Relaxed structures: Pnma BiCuS2(001) on I-4 Cu2ZnGeTe4(100)

3 cells of BiCuS2(001) on 1 of Cu2ZnGeTe4(100), with [100] along [010]; the film is strained by +2.2% and −3.0% in the plane and +0.0% along its normal. The learned potential PET-MAD placed the film on the substrate, for up to three pairs of terminations. DFT then relaxed up to 6 Å on each side of the interface, with the rest of the substrate held and the rest of the film rigid, and the same atoms of each slab alone.

The interface (24 Bi, 40 Cu, 8 Ge, 48 S, 32 Te and 8 Zn atoms), relaxed in r2SCAN+rVV10:
160
Lattice="5.9938 0 0 0 11.93 0 0 0 67.2" pbc="T T F"
Te 0.993 11.089 7.305
Te 4.999 1.145 7.51
Ge 0.539 3.12 8.733
Zn 2.905 0.108 8.958
Cu 0.443 9.621 9.226
Cu 3.014 5.899 9.739
Te 4.635 4.226 10.377
Te 1.389 7.577 10.376
Te 4.413 10.474 10.459
Te 1.523 1.527 10.624
Zn 5.919 5.911 11.937
Cu 5.96 11.893 11.929
Cu 3.034 3.007 12.015
Ge 2.985 8.943 12.007
Te 4.501 1.475 13.408
Te 1.565 4.49 13.48
Te 4.489 7.44 13.54
Te 1.432 10.455 13.468
Zn 2.997 0 14.973
Ge 0 2.983 14.973
Cu 2.997 5.965 14.973
Cu 0 8.947 14.973
Te 1.504 7.44 16.404
Te 1.493 1.475 16.537
Te 4.429 4.49 16.465
Te 4.562 10.455 16.477
Cu 0 0 17.969
Cu 2.997 2.983 17.969
Zn 0 5.965 17.969
Ge 2.997 8.947 17.969
Te 4.501 1.475 19.401
Te 1.565 4.49 19.474
Te 4.489 7.44 19.534
Te 1.432 10.455 19.462
Zn 2.997 0 20.966
Ge 0 2.983 20.966
Cu 2.997 5.965 20.966
Cu 0 8.947 20.966
Te 1.504 7.44 22.398
Te 1.493 1.475 22.531
Te 4.429 4.49 22.459
Te 4.562 10.455 22.471
Cu 0 0 23.963
Cu 2.997 2.983 23.963
Zn 0 5.965 23.963
Ge 2.997 8.947 23.963
Te 4.501 1.475 25.395
Te 1.565 4.49 25.467
Te 4.489 7.44 25.528
Te 1.432 10.455 25.456
Ge 0.067 2.894 26.932
Cu 5.831 9.074 26.913
Cu 3.03 5.935 26.956
Zn 3.071 11.899 27.032
Te 1.46 7.582 28.137
Te 4.581 4.456 28.38
Te 1.452 1.381 28.667
Te 4.547 10.451 28.667
Cu 2.653 3.385 29.503
Zn 0.072 6.153 29.741
Ge 2.395 9.327 29.954
Cu 0.049 11.783 30.276
Te 3.885 7.23 30.895
Te 2.07 5.05 31.22
S 0.072 0.004 32.529
S 5.88 4.018 33.033
S 0.369 8.004 33.053
Cu 3.629 4.111 33.158
Cu 4.086 7.939 33.34
Cu 3.978 0.101 33.362
S 3.067 2.064 33.963
S 3.274 9.997 34.044
Bi 0.55 1.914 34.407
S 3.207 6.057 34.431
Bi 0.76 10.061 34.511
Bi 0.653 6.029 34.8
Bi 3.863 4.07 36.504
Bi 3.878 8.04 36.518
Bi 3.877 0.096 36.563
S 1.381 0.078 37.029
S 1.355 4.031 36.988
S 1.346 8.061 36.979
Cu 0.736 2.059 38.065
Cu 0.736 6.036 38.065
Cu 0.736 10.012 38.065
S 4.466 2.082 38.185
S 4.466 6.058 38.185
S 4.466 10.035 38.185
S 1.469 2.081 40.23
S 1.469 6.058 40.23
S 1.469 10.034 40.23
Cu 3.733 2.056 40.348
Cu 3.733 6.033 40.348
Cu 3.733 10.009 40.348
S 4.377 0.071 41.384
S 4.377 4.048 41.384
S 4.377 8.025 41.384
Bi 0.886 0.105 41.912
Bi 0.886 4.082 41.912
Bi 0.886 8.059 41.912
Bi 3.611 2.042 43.698
Bi 3.611 6.019 43.698
Bi 3.611 9.995 43.698
S 0.12 2.081 44.223
S 0.12 6.058 44.223
S 0.12 10.034 44.223
Cu 0.771 0.099 45.258
Cu 0.771 4.076 45.258
Cu 0.771 8.052 45.258
S 3.033 0.071 45.382
S 3.033 4.048 45.382
S 3.033 8.025 45.382
S 0.036 0.073 47.421
S 0.036 4.05 47.421
S 0.036 8.026 47.421
Cu 3.767 0.093 47.546
Cu 3.767 4.069 47.546
Cu 3.767 8.046 47.546
S 3.118 2.078 48.58
S 3.118 6.055 48.58
S 3.118 10.032 48.58
Bi 0.616 2.045 49.103
Bi 0.616 6.022 49.103
Bi 0.616 9.999 49.103
Bi 3.887 0.108 50.89
Bi 3.887 4.085 50.89
Bi 3.887 8.061 50.89
S 1.382 0.073 51.415
S 1.382 4.049 51.415
S 1.382 8.026 51.415
Cu 0.736 2.059 52.453
Cu 0.736 6.036 52.453
Cu 0.736 10.012 52.453
S 4.466 2.082 52.573
S 4.466 6.058 52.573
S 4.466 10.035 52.573
S 1.469 2.081 54.617
S 1.469 6.058 54.617
S 1.469 10.034 54.617
Cu 3.733 2.056 54.735
Cu 3.733 6.033 54.735
Cu 3.733 10.009 54.735
S 4.344 0.074 55.78
S 4.344 4.051 55.78
S 4.344 8.028 55.78
Bi 0.855 0.094 56.254
Bi 0.855 4.07 56.254
Bi 0.855 8.047 56.254
Bi 3.624 2.073 58.251
Bi 3.624 6.049 58.251
Bi 3.624 10.026 58.251
S 0.138 2.067 58.749
S 0.138 6.043 58.749
S 0.138 10.02 58.749
Cu 1.041 0.078 59.233
Cu 1.041 4.055 59.233
Cu 1.041 8.031 59.233
S 3.145 0.083 59.936
S 3.145 4.059 59.936
S 3.145 8.036 59.936

The strained slab of Pnma BiCuS2(001) alone (24 Bi, 24 Cu and 48 S atoms), relaxed in r2SCAN+rVV10:
96
Lattice="5.9938 0 0 0 11.93 0 0 0 40.32" pbc="T T F"
S 0.15 0.102 6.632
S 0.15 4.078 6.632
S 0.15 8.055 6.632
Cu 4.025 0.095 7.31
Cu 4.025 4.072 7.31
Cu 4.025 8.048 7.311
S 3.139 2.085 7.812
S 3.139 6.062 7.812
S 3.139 10.039 7.812
Bi 0.621 2.09 8.314
Bi 0.621 6.067 8.314
Bi 0.621 10.043 8.314
Bi 3.856 0.113 10.305
Bi 3.856 4.089 10.305
Bi 3.856 8.066 10.305
S 1.352 0.096 10.756
S 1.352 4.073 10.756
S 1.352 8.049 10.756
Cu 0.741 2.077 11.826
Cu 0.741 6.054 11.826
Cu 0.741 10.031 11.826
S 4.471 2.1 11.946
S 4.471 6.077 11.946
S 4.471 10.053 11.946
S 1.474 2.099 13.991
S 1.474 6.076 13.991
S 1.474 10.053 13.991
Cu 3.738 2.074 14.109
Cu 3.738 6.051 14.109
Cu 3.738 10.027 14.109
S 4.382 0.089 15.145
S 4.382 4.066 15.145
S 4.382 8.043 15.145
Bi 0.89 0.123 15.672
Bi 0.89 4.1 15.672
Bi 0.89 8.077 15.672
Bi 3.615 2.06 17.459
Bi 3.615 6.037 17.459
Bi 3.615 10.014 17.459
S 0.124 2.099 17.984
S 0.124 6.076 17.984
S 0.124 10.053 17.984
Cu 0.775 0.117 19.019
Cu 0.775 4.094 19.019
Cu 0.775 8.071 19.019
S 3.038 0.09 19.143
S 3.038 4.066 19.143
S 3.038 8.043 19.143
S 0.04 0.091 21.181
S 0.04 4.068 21.181
S 0.04 8.044 21.181
Cu 3.772 0.111 21.307
Cu 3.772 4.088 21.307
Cu 3.772 8.064 21.307
S 3.123 2.096 22.34
S 3.123 6.073 22.34
S 3.123 10.05 22.34
Bi 0.62 2.064 22.863
Bi 0.62 6.04 22.863
Bi 0.62 10.017 22.863
Bi 3.891 0.126 24.651
Bi 3.891 4.103 24.651
Bi 3.891 8.08 24.651
S 1.387 0.091 25.176
S 1.387 4.067 25.176
S 1.387 8.044 25.176
Cu 0.741 2.077 26.214
Cu 0.741 6.054 26.214
Cu 0.741 10.031 26.214
S 4.471 2.1 26.334
S 4.471 6.077 26.334
S 4.471 10.053 26.334
S 1.474 2.099 28.378
S 1.474 6.076 28.378
S 1.474 10.053 28.378
Cu 3.738 2.074 28.496
Cu 3.738 6.051 28.496
Cu 3.738 10.027 28.496
S 4.349 0.093 29.541
S 4.349 4.069 29.541
S 4.349 8.046 29.541
Bi 0.859 0.112 30.015
Bi 0.859 4.089 30.015
Bi 0.859 8.065 30.015
Bi 3.628 2.091 32.011
Bi 3.628 6.068 32.011
Bi 3.628 10.044 32.011
S 0.142 2.085 32.509
S 0.142 6.062 32.509
S 0.142 10.038 32.509
Cu 1.046 0.096 32.994
Cu 1.046 4.073 32.994
Cu 1.046 8.05 32.994
S 3.15 0.101 33.697
S 3.15 4.077 33.697
S 3.15 8.054 33.697

The interface (24 Bi, 40 Cu, 8 Ge, 48 S, 32 Te and 8 Zn atoms), relaxed in r2SCAN+rVV10:
160
Lattice="5.9938 0 0 0 11.93 0 0 0 67.2" pbc="T T F"
Te 1.257 4.609 6.745
Te 4.768 1.416 6.782
Ge 0.028 3.064 8.315
Zn 3.227 0.761 8.604
Cu 2.703 5.321 8.566
Cu 0.016 8.982 9.507
Te 1.702 7.307 9.888
Te 4.49 4.423 10.015
Te 4.277 10.586 9.952
Te 1.372 1.569 10.095
Cu 2.991 2.973 11.503
Zn 0.014 5.985 11.473
Ge 2.981 8.937 11.535
Cu 5.935 11.85 11.458
Te 4.501 1.475 12.937
Te 1.565 4.49 13.009
Te 1.432 10.455 12.998
Te 4.489 7.44 13.07
Zn 2.997 0 14.502
Ge 0 2.983 14.502
Cu 2.997 5.965 14.502
Cu 0 8.947 14.502
Te 1.504 7.44 15.934
Te 4.429 4.49 15.994
Te 4.562 10.455 16.006
Te 1.493 1.475 16.067
Cu 0 0 17.499
Cu 2.997 2.983 17.499
Zn 0 5.965 17.499
Ge 2.997 8.947 17.499
Te 4.501 1.475 18.931
Te 1.565 4.49 19.003
Te 1.432 10.455 18.991
Te 4.489 7.44 19.064
Zn 2.997 0 20.496
Ge 0 2.983 20.496
Cu 2.997 5.965 20.496
Cu 0 8.947 20.496
Te 1.504 7.44 21.928
Te 4.429 4.49 21.988
Te 4.562 10.455 22
Te 1.493 1.475 22.06
Cu 0 0 23.492
Cu 2.997 2.983 23.492
Zn 0 5.965 23.492
Ge 2.997 8.947 23.492
Te 4.501 1.475 24.924
Te 1.565 4.49 24.997
Te 1.432 10.455 24.985
Te 4.489 7.44 25.057
Cu 5.986 8.95 26.449
Zn 2.984 0.029 26.544
Ge 0.025 2.957 26.458
Cu 3.044 5.895 26.534
Te 1.56 7.534 27.862
Te 4.665 4.579 28.038
Te 4.555 10.4 27.978
Te 1.27 1.324 28.15
Cu 2.972 2.964 28.584
Zn 5.741 6.65 29.37
Ge 2.983 9.011 29.573
Cu 0.248 11.289 29.554
Te 4.045 7.233 31.093
Te 2.02 10.783 31.169
S 5.252 1.688 33.4
S 5.316 5.653 33.522
S 5.178 9.705 33.468
Cu 1.451 9.754 33.513
Cu 1.381 1.707 34.094
Cu 1.461 5.77 34.135
S 2.277 3.717 34.523
S 2.219 7.823 34.548
S 2.209 11.636 34.716
Bi 4.762 3.643 35.136
Bi 4.719 7.726 35.142
Bi 4.754 11.67 35.137
Bi 1.494 9.686 37.018
Bi 1.498 1.718 37.076
Bi 1.497 5.708 37.085
S 4.001 5.69 37.525
S 3.99 9.665 37.539
S 3.992 1.723 37.562
Cu 4.621 3.697 38.592
Cu 4.621 7.674 38.592
Cu 4.621 11.651 38.592
S 0.891 3.72 38.712
S 0.891 7.697 38.712
S 0.891 11.673 38.712
S 3.888 3.719 40.756
S 3.888 7.696 40.756
S 3.888 11.672 40.756
Cu 1.624 3.694 40.874
Cu 1.624 7.671 40.874
Cu 1.624 11.648 40.874
S 0.98 1.71 41.91
S 0.98 5.686 41.91
S 0.98 9.663 41.91
Bi 4.472 1.743 42.438
Bi 4.472 5.72 42.438
Bi 4.472 9.697 42.438
Bi 1.747 3.68 44.225
Bi 1.747 7.657 44.225
Bi 1.747 11.634 44.225
S 5.238 3.719 44.749
S 5.238 7.696 44.749
S 5.238 11.673 44.749
Cu 4.587 1.737 45.785
Cu 4.587 5.714 45.785
Cu 4.587 9.691 45.785
S 2.324 1.71 45.908
S 2.324 5.686 45.908
S 2.324 9.663 45.908
S 5.322 1.711 47.947
S 5.322 5.688 47.947
S 5.322 9.665 47.947
Cu 1.59 1.731 48.072
Cu 1.59 5.708 48.072
Cu 1.59 9.684 48.072
S 2.24 3.717 49.106
S 2.24 7.693 49.106
S 2.24 11.67 49.106
Bi 4.742 3.684 49.629
Bi 4.742 7.66 49.629
Bi 4.742 11.637 49.629
Bi 1.471 1.746 51.416
Bi 1.471 5.723 51.416
Bi 1.471 9.7 51.416
S 3.975 1.711 51.942
S 3.975 5.688 51.942
S 3.975 9.664 51.942
Cu 4.621 3.697 52.979
Cu 4.621 7.674 52.979
Cu 4.621 11.651 52.979
S 0.891 3.72 53.099
S 0.891 7.697 53.099
S 0.891 11.673 53.099
S 3.888 3.719 55.144
S 3.888 7.696 55.144
S 3.888 11.672 55.144
Cu 1.624 3.694 55.262
Cu 1.624 7.671 55.262
Cu 1.624 11.648 55.262
S 1.013 1.713 56.307
S 1.013 5.689 56.307
S 1.013 9.666 56.307
Bi 4.503 1.732 56.78
Bi 4.503 5.709 56.78
Bi 4.503 9.685 56.78
Bi 1.734 3.711 58.777
Bi 1.734 7.688 58.777
Bi 1.734 11.664 58.777
S 5.22 3.705 59.275
S 5.22 7.682 59.275
S 5.22 11.658 59.275
Cu 4.316 1.716 59.76
Cu 4.316 5.693 59.76
Cu 4.316 9.67 59.76
S 2.212 1.721 60.463
S 2.212 5.697 60.463
S 2.212 9.674 60.463
